Relaxed structures: Fm-3m TaC(100) on P-3m1 HfSe2(0001)

6 cells of TaC(100) on 5 of HfSe2(0001), with [01-1] along [1-100]; the film is strained by +3.2% and −0.7% in the plane and −0.1% along its normal. The learned potential PET-MAD placed the film on the substrate, for up to three pairs of terminations. DFT then relaxed up to 6 Å on each side of the interface, with the rest of the substrate held and the rest of the film rigid, and the same atoms of each slab alone.

The strained slab of Fm-3m TaC(100) alone (36 C and 36 Ta atoms), relaxed in r2SCAN+rVV10:
72
Lattice="0 6.5034 0 -9.3869 -3.2517 0 0 0 25.6" pbc="T T F"
C -8.798 -2.673 7.204
C -8.798 0.579 7.204
C -5.669 0.579 7.204
C -2.54 0.579 7.204
C -5.669 3.83 7.204
C -2.54 3.831 7.204
Ta -7.233 -1.047 7.395
Ta -4.104 -1.047 7.395
Ta -7.233 2.205 7.395
Ta -4.104 2.205 7.395
Ta -0.976 2.205 7.395
Ta -0.976 5.456 7.395
Ta -8.798 -2.673 9.514
C -7.233 -1.047 9.457
C -4.104 -1.047 9.457
Ta -8.798 0.579 9.514
Ta -5.669 0.579 9.513
Ta -2.54 0.579 9.513
C -7.233 2.204 9.457
C -4.104 2.204 9.457
C -0.976 2.204 9.457
Ta -5.669 3.83 9.514
Ta -2.54 3.83 9.514
C -0.976 5.456 9.457
C -8.798 -2.673 11.71
Ta -7.233 -1.047 11.664
Ta -4.104 -1.047 11.664
C -8.798 0.579 11.71
C -5.669 0.579 11.71
C -2.54 0.579 11.71
Ta -7.233 2.205 11.664
Ta -4.105 2.205 11.664
Ta -0.976 2.205 11.664
C -5.669 3.831 11.71
C -2.54 3.831 11.71
Ta -0.976 5.457 11.664
Ta -8.798 -2.673 13.905
C -7.233 -1.047 13.905
C -4.104 -1.047 13.905
Ta -8.798 0.579 13.905
Ta -5.669 0.579 13.905
Ta -2.54 0.579 13.905
C -7.233 2.205 13.905
C -4.104 2.205 13.905
C -0.976 2.205 13.905
Ta -5.669 3.831 13.905
Ta -2.54 3.831 13.905
C -0.976 5.456 13.905
C -8.796 -2.673 16.146
Ta -7.232 -1.048 16.072
Ta -4.103 -1.048 16.072
C -8.796 0.578 16.146
C -5.667 0.578 16.146
C -2.538 0.578 16.146
Ta -7.232 2.203 16.072
Ta -4.103 2.203 16.072
Ta -0.974 2.203 16.072
C -5.667 3.83 16.146
C -2.538 3.83 16.146
Ta -0.974 5.455 16.072
Ta -8.793 -2.671 18.197
Ta -8.793 0.581 18.197
Ta -5.664 0.581 18.197
Ta -2.535 0.581 18.197
Ta -5.664 3.833 18.197
Ta -2.535 3.833 18.197
C -7.229 -1.047 18.409
C -4.1 -1.047 18.409
C -7.229 2.205 18.409
C -4.1 2.205 18.409
C -0.971 2.205 18.409
C -0.971 5.457 18.409
